Relaxed surfaces of YSbO3 (R-3)

Miller indices refer to the conventional cell with roughly a = 5.9 Å, c = 14.7 Å. A slab's termination, or an adsorbate's site, needn't be the most stable one. Unless it was free, the lattice is the bulk crystal's, which may come from another functional.

A (0001) slab (18 O, 6 Sb and 6 Y atoms), relaxed in r2SCAN:
30
Lattice="6.0958 0 0 -3.0479 5.2791 0 0 0 30.7734" pbc="T T F"
Sb 0 0 7.684
O 1.454 0.563 8.852
O 4.881 0.977 8.852
O 2.809 3.738 8.852
Y 3.048 1.76 9.721
Y 0 0 10.72
O 4.221 0.735 11.573
O 1.574 1.256 11.573
O 3.348 3.288 11.573
Sb 3.048 1.76 12.814
Sb 0 3.519 12.796
O -0.316 1.996 14.04
O 1.477 4.008 14.04
O -1.162 4.555 14.04
Y 0 0 14.901
Y 0 3.519 15.873
O 0.316 1.524 16.733
O -1.886 4.244 16.733
O 1.57 4.791 16.733
Sb 0 0 17.978
Sb 3.048 1.76 17.959
O 2.748 0.231 19.201
O 4.522 2.264 19.201
O 1.874 2.784 19.201
Y 0 3.519 20.053
Y 3.048 1.76 21.053
O 1.215 2.542 21.922
O -1.454 2.956 21.922
O 0.239 5.06 21.922
Sb 0 3.519 23.09
